Relaxed surfaces of Al2NiSiO6 (R3)

Miller indices refer to the conventional cell with roughly a = 4.8 Å, c = 13.0 Å. A slab's termination, or an adsorbate's site, needn't be the most stable one. Unless it was free, the lattice is the bulk crystal's, which may come from another functional.

A (0001) slab (6 Al, 3 Ni, 18 O and 3 Si atoms, net moment 6 μB), relaxed in r2SCAN with the first 10 atoms held:
30
Lattice="4.7961 0 0 -2.398 4.1535 0 0 0 26.2827" pbc="T T F"
Al 0 2.769 11.26
O 3.23 0.107 12.039
O 0.876 1.302 12.039
O 3.088 2.744 12.039
Si 2.398 1.385 12.947
Ni 0 0 13.406
O 1.823 0.131 14.173
O 3.771 1.513 14.173
O 1.6 2.509 14.173
Al 0 2.769 15.023
Al 0 0 7.735
O 0.759 1.523 7.765
O -1.459 2.734 7.765
O 0.699 4.05 7.765
Si 0 2.769 8.665
Ni 2.398 1.385 8.946
O -0.593 1.497 9.901
O 1.398 2.892 9.901
O -0.805 3.918 9.901
Al 0 0 10.799
Al 2.398 1.385 15.51
O 0.727 1.337 16.336
O -1.603 2.855 16.336
O 0.876 4.114 16.336
Si 0 0 17.394
Ni 0 2.769 17.595
O 1.401 0.034 18.459
O 4.066 1.197 18.459
O 1.727 2.923 18.459
Al 2.398 1.385 18.566

A (2-1-16) slab (14 Al, 7 Ni, 42 O and 7 Si atoms, net moment 14 μB), relaxed in r2SCAN with the first 30 atoms held:
70
Lattice="6.9928 0 0 -3.2894 7.628 0 0 0 24.3008" pbc="T T F"
O 5.158 3.759 10.179
O 6.359 1.324 10.302
O 4.211 6.223 10.274
Ni -0.916 7.144 10.294
Al 2.574 7.141 10.302
Si 0.997 1.938 10.636
O 2.739 2.549 10.634
Al 4.458 1.922 10.68
O 1.644 5.515 10.784
O 4.145 0.137 10.933
O 1.455 0.654 11.774
O 0.508 3.118 11.868
Al -1.129 4.036 11.897
Ni 2.374 4.039 11.888
O -0.634 5.847 11.897
Si 0.997 6.461 12.231
O 2.739 7.072 12.228
Al -2.535 6.446 12.275
O 4.934 2.41 12.379
O 4.145 4.66 12.527
O 1.455 5.178 13.368
O 3.798 0.013 13.463
Al 2.16 0.931 13.491
Ni 5.663 0.934 13.483
O 2.656 2.742 13.491
Si 4.287 3.356 13.825
O -0.964 3.967 13.823
Al 0.755 3.341 13.869
O -2.059 6.933 13.973
O 0.441 1.556 14.122
O 0.283 7.486 6.811
O 1.918 2.16 6.979
O -2.299 6.675 7.018
Ni 2.883 5.706 7.124
O 6.158 1.173 7.162
O 1.035 5.035 7.216
Al -0.582 5.877 7.188
Al 0.958 0.798 7.367
O -1.668 4.326 7.613
Si 4.728 0.522 7.67
Al 2.495 2.591 8.559
Ni -0.925 2.722 8.551
O 2.037 6.902 8.619
O 4.197 1.741 8.686
O 3.095 4.467 8.693
Al 1.162 5.019 9.047
Si 4.735 4.954 9.104
O -0.588 5.768 9.061
O 1.559 0.96 9.185
O 0.825 3.253 9.327
Al 2.228 5.527 14.883
O 4.744 2.135 14.975
O 3.792 4.599 15.055
Ni -1.369 5.497 15.117
O 2.62 7.273 15.102
Al 4.1 0.266 15.538
O 2.316 0.834 15.521
O 1.389 3.858 15.479
Si 0.566 0.317 15.582
O 0.467 6.088 15.746
O -2.405 6.501 16.564
O 0.066 1.44 16.7
Si 0.74 4.73 16.703
Al 5.488 2.32 16.828
Al 3.802 4.947 17.007
Ni 2.753 1.953 17.069
O -0.664 4.08 17.09
O 4.392 0.886 17.167
O 4.034 3.298 17.489
O 2.092 5.171 17.47

A (10-14) slab (10 Al, 5 Ni, 30 O and 5 Si atoms, net moment 10 μB), relaxed in r2SCAN with the first 20 atoms held:
50
Lattice="4.7961 0 0 0 6.9928 0 0 0 26.6474" pbc="T T F"
Ni 0 2.374 11.045
Al 0 5.863 11.054
O 0.876 0.508 11.332
O 3.998 4.145 11.441
O 1.373 4.934 12.049
O 3.23 1.455 12.062
O 4.221 6.028 12.893
O 0.69 2.656 12.988
Al 0 0.755 13.146
Si 0 4.287 13.099
Al 2.398 2.16 13.59
Ni 2.398 5.663 13.581
O 3.274 3.798 13.868
O 1.6 0.441 13.977
O 3.771 1.23 14.585
O 0.832 4.744 14.598
O 1.823 2.325 15.429
O 3.088 5.945 15.524
Si 2.398 0.584 15.635
Al 2.398 4.044 15.682
O 3.503 1.96 7.048
O 0.942 3.636 7.614
O 4.241 6.137 7.598
Al 4.51 0.928 7.961
Al 2.32 2.548 8.183
Si 4.738 4.689 8.253
O 1.429 0.891 8.439
Ni 2.38 6.114 8.436
O 3.257 4.183 8.819
O 3.718 1.493 9.547
O 0.839 5.241 9.567
O 1.776 2.677 10.264
O 3.038 6.327 10.416
Si 2.439 1.024 10.615
Al 2.385 4.401 10.608
Al 0.035 5.507 16.137
Ni 0.02 1.875 16.174
O 0.884 0.095 16.326
O 4.008 3.714 16.411
O 3.238 1.014 17.123
O 1.354 4.551 17.132
Si 4.574 3.764 18.005
O 4.216 5.516 18.088
O 0.706 2.361 18.212
Al 4.681 0.298 18.52
Ni 2.347 5.323 18.704
Al 2.419 1.641 18.778
O 3.187 3.425 18.864
O 1.523 0.013 18.973
O 3.699 0.947 19.743

A (01-15) slab (10 Al, 5 Ni, 30 O and 5 Si atoms, net moment 9.8 μB), relaxed in r2SCAN with the first 19 atoms held:
50
Lattice="4.7961 0 0 2.398 8.1333 0 0 0 24.631" pbc="T T F"
O 3.088 6.141 10.343
O 3.771 1.615 10.625
Al 4.796 3.13 10.689
Ni 2.398 8.058 10.766
O 5.672 4.914 11.1
O 1.823 0.439 11.351
O 3.23 3.896 11.727
Al 2.398 2.218 11.847
Si 2.398 5.46 11.83
O 6.396 7.062 12.282
O 5.486 2.606 12.523
O 3.771 6.214 12.805
Ni 4.796 4.523 12.947
Al 4.796 7.729 12.87
O 3.274 1.379 13.28
O 1.823 5.037 13.531
O 0.832 0.361 13.908
Si 4.796 1.925 14.01
Al 2.398 6.816 14.027
O 2.296 7.783 6.562
O 3.988 5.21 6.698
O 5.293 2.712 7.133
Al 2.64 6.237 7.078
Si 4.943 4.231 7.541
Al 4.716 1.03 7.627
O 1.577 5.011 7.754
O 3.099 1.495 8.206
Ni 2.44 3.28 8.398
O 0.896 0.402 8.947
O 4.311 4.203 9.085
O 5.526 7.406 9.508
Si 2.38 0.821 9.638
O 1.608 2.545 10.045
Al 4.752 5.93 9.988
O 4.02 3.494 14.361
O 5.497 7.202 14.673
O 1.328 2.687 15.044
Al 2.5 4.089 15.02
Ni 2.351 1.005 15.151
O 3.258 6.013 15.435
O 4.16 1.447 15.622
Si 4.856 6.667 16.164
O 5.378 5.059 16.431
Al 4.681 3.212 16.519
O 3.009 3.826 16.748
O 3.989 7.999 16.688
Al 4.82 0.591 17.099
Ni 2.333 5.528 17.174
O 6.213 7.216 17.219
O 5.079 2.129 17.833

A (01-12) slab (6 Al, 3 Ni, 18 O and 3 Si atoms, net moment 6 μB), relaxed in r2SCAN with the first 10 atoms held:
30
Lattice="4.7961 0 0 0 5.0889 0 0 0 23.2249" pbc="T T F"
O 3.274 1.133 10.475
O 3.998 3.58 10.623
Si 0 1.939 10.9
Al 2.398 4.435 10.868
O 0.832 0.482 11.478
O 1.373 3.038 11.459
Ni 2.398 1.571 12.311
Al 0 4.106 12.305
O 4.221 2.286 12.619
O 3.088 4.746 12.75
O 0.913 3.258 7.007
O 1.546 0.635 7.063
Al 0.119 1.64 7.472
Si 2.184 4.199 7.553
O 3.735 0.215 7.818
O 3.235 2.769 7.879
Al 2.44 1.296 8.813
Ni 4.723 3.849 8.805
O 0.701 1.907 9.233
O 1.799 4.553 9.159
O 0.855 3.988 13.919
O 1.572 1.321 14.005
Al 4.776 2.203 14.428
Si 2.367 4.763 14.454
O 3.751 0.798 15.002
O 3.212 3.31 14.988
Al 2.237 1.834 15.662
Ni 0.05 4.394 15.823
O 1.797 0.086 16.059
O 0.708 2.576 16.099

A (11-26) slab (14 Al, 7 Ni, 42 O and 7 Si atoms, net moment 14 μB), relaxed in r2SCAN with the first 30 atoms held:
70
Lattice="6.9928 0 0 -3.2894 7.628 0 0 0 26.1067" pbc="T T F"
O 5.039 2.2 11.021
O 3.897 4.58 11.115
O 2.697 7.283 11.144
Si -1.464 3.892 11.24
Al 1.996 3.876 11.196
O 1.683 0.585 11.475
Ni -0.088 1.47 11.583
Al 3.402 1.467 11.574
O 0.277 3.418 11.625
O -0.818 5.536 11.774
O 1.75 5.305 12.615
O 3.897 0.056 12.71
O 2.697 2.76 12.739
Al -1.293 6.981 12.791
Si 2.239 6.997 12.835
O 5.386 3.69 13.069
Al 0.112 4.572 13.169
Ni 3.616 4.575 13.177
O 3.981 6.523 13.22
O 6.175 1.013 13.368
O 1.75 0.782 14.21
O 0.608 3.161 14.305
O -0.593 5.865 14.333
Si 2.239 2.473 14.429
Al 5.7 2.458 14.385
O 2.097 6.795 14.664
Al 0.112 0.048 14.763
Ni 3.616 0.051 14.772
O 3.981 1.999 14.814
O 2.886 4.118 14.963
O -1.218 3.98 6.951
O 1.431 3.683 7.828
Al -1.566 5.246 8.036
O 0.162 5.954 8
Al -0.42 2.974 8.156
Ni 3.37 2.977 8.223
O 5.001 1.987 8.274
O 3.576 4.904 8.343
Si 1.677 5.298 8.271
O 2.402 6.879 8.563
O 0.29 1.474 9.298
O -1.953 6.793 9.345
Al 5.231 0.734 9.435
O -1.013 4.187 9.586
Si 1.764 0.804 9.792
O 3.482 0.346 9.929
Al 3.405 6.013 9.926
O 1.681 5.117 9.981
Ni -0.122 6.015 9.991
O 2.474 2.43 10.12
O -1.491 3.908 15.782
O -0.538 1.366 15.859
O -2.727 6.325 15.918
Al 2.421 5.515 16.02
Si -1.09 5.606 16.047
Ni 0.354 3.265 16.349
O -0.532 7.322 16.448
O 2.105 2.308 16.456
Al 3.866 3.22 16.521
O 0.68 5.176 16.477
Si 5.884 0.99 17.408
O 3.153 4.582 17.437
O 2.064 7.044 17.51
O 4.762 2.088 17.629
Al 2.064 0.947 17.658
O -1.209 5.47 17.819
Al 0.288 6.549 17.908
Ni 4.018 6.192 18.001
O 0.341 0.852 18.166
O 3.008 0.224 18.902

A (20-25) slab (28 Al, 14 Ni, 84 O and 14 Si atoms, net moment 28 μB), relaxed in r2SCAN with the first 52 atoms held:
140
Lattice="9.5922 0 0 -2.398 10.9927 0 0 0 25.3752" pbc="T T F"
O 3.088 7.561 10.604
O 7.884 7.561 10.604
O 3.23 2.418 11.04
O 8.026 2.418 11.04
O -0.798 5.178 11.056
O 3.998 5.178 11.056
Al 0 6.94 11.076
Al 4.796 6.94 11.076
Si 2.398 9.123 11.089
Si 7.194 9.123 11.089
O 1.823 10.865 11.29
O 6.619 10.865 11.29
O 0.876 8.469 11.724
O 5.672 8.469 11.724
O 1.373 5.806 11.83
O 6.169 5.806 11.83
Al 0 1.487 11.932
Al 4.796 1.487 11.932
Ni 0 10.351 11.875
Ni 4.796 10.351 11.875
O 0.69 3.373 12.217
O 5.486 3.373 12.217
O 1.6 0.99 12.669
O 6.396 0.99 12.669
Al 2.398 2.752 12.689
Al 7.194 2.752 12.689
Si 0 4.934 12.702
Si 4.796 4.934 12.702
O -1.566 9.222 12.653
O 3.23 9.222 12.653
O -0.575 6.676 12.904
O 4.221 6.676 12.904
O 3.274 4.281 13.337
O 8.07 4.281 13.337
O 3.771 1.617 13.443
O 8.567 1.617 13.443
Ni 2.398 6.162 13.489
Ni 7.194 6.162 13.489
Al 0 8.291 13.545
Al 4.796 8.291 13.545
O 0.69 10.177 13.831
O 5.486 10.177 13.831
Si 2.398 0.746 14.315
Si 7.194 0.746 14.315
O 0.832 5.034 14.266
O 5.628 5.034 14.266
O 1.6 7.794 14.282
O 6.396 7.794 14.282
Al 2.398 9.556 14.302
Al 7.194 9.556 14.302
O 1.823 2.488 14.517
O 6.619 2.488 14.517
O 2.38 3.987 6.634
O 6.456 7.549 6.887
O 0.499 6.045 7.009
Ni 7.106 1.038 7.246
O 5.401 5.225 7.381
Al 0.98 4.416 7.517
Ni 7.302 9.071 7.466
Al 3.715 4.471 7.611
O 6.624 2.7 7.851
Si 5.415 6.855 7.882
O 4.207 8.039 7.892
O -0.482 8.418 7.892
O -1.486 10.78 7.859
O 3.547 10.754 7.887
O -0.586 3.736 7.997
Al 7.285 4.379 7.954
Si -0.298 6.825 8.138
O 7.923 5.998 8.524
O 3.107 5.82 8.595
O 3.822 3.084 8.689
Ni 2.449 7.636 8.651
Al 4.579 9.546 8.738
Al -0.07 10.025 8.738
O 8.077 1.099 8.924
O 3.138 0.743 8.959
O 6.286 9.485 9.221
O 1.611 9.384 9.3
Al 4.826 0.117 9.38
Al 0.003 0.187 9.371
O 1.671 3.968 9.435
Si 2.545 2.282 9.506
O 0.744 6.726 9.455
O 5.677 6.688 9.51
Si 7.11 2.329 9.561
O 6.738 4.084 9.701
O 0.946 1.697 9.958
O 5.674 1.643 10.105
Ni -0.053 3.532 10.153
Al 2.384 5.549 10.245
O -1.071 9.969 10.241
Ni 4.837 3.566 10.284
Al 7.203 5.856 10.321
O 3.75 9.941 10.251
O 5.715 0.049 14.849
O 0.861 0.097 14.887
O -0.978 8.416 15.075
O 3.76 8.407 15.083
Ni 4.781 1.776 15.166
Ni -0.041 1.997 15.169
Al 2.32 4.066 15.161
Al 7.117 4.066 15.352
O 7.873 5.908 15.462
O 3.114 6.042 15.524
O 3.179 0.791 15.813
O 7.98 0.83 15.844
O 3.916 3.644 15.833
Al 4.791 5.334 15.777
Si 2.21 7.469 15.821
Al 0.049 5.297 16.022
Si 7.353 7.538 15.962
O 6.651 9.349 16.136
O 8.645 3.648 16.294
O 0.861 6.818 16.54
O 1.917 9.001 16.478
O 1.427 4.324 16.618
O 5.436 6.814 16.682
Ni 4.883 8.791 16.696
Al -2.058 10.873 16.662
O 5.961 4.278 16.752
Ni -0.086 8.58 17.049
O 0.48 1.623 17.101
O 5.423 1.876 17.089
Al 6.904 0.996 17.317
Si 4.587 3.29 17.36
O 7.92 7.539 17.458
Al 3.052 0.629 17.621
O -0.689 10.392 17.583
O 4.311 10.311 17.713
Si -0.481 2.784 17.791
Al 2.761 9.536 18.015
O 3.297 2.44 18.099
Al 4.416 6.478 18.098
O 4.039 4.792 18.219
O 7.815 2.038 18.342
O 3.466 7.863 18.289
Ni 2.052 3.919 18.378
O 1.712 10.689 18.635
O 0.272 3.678 18.862
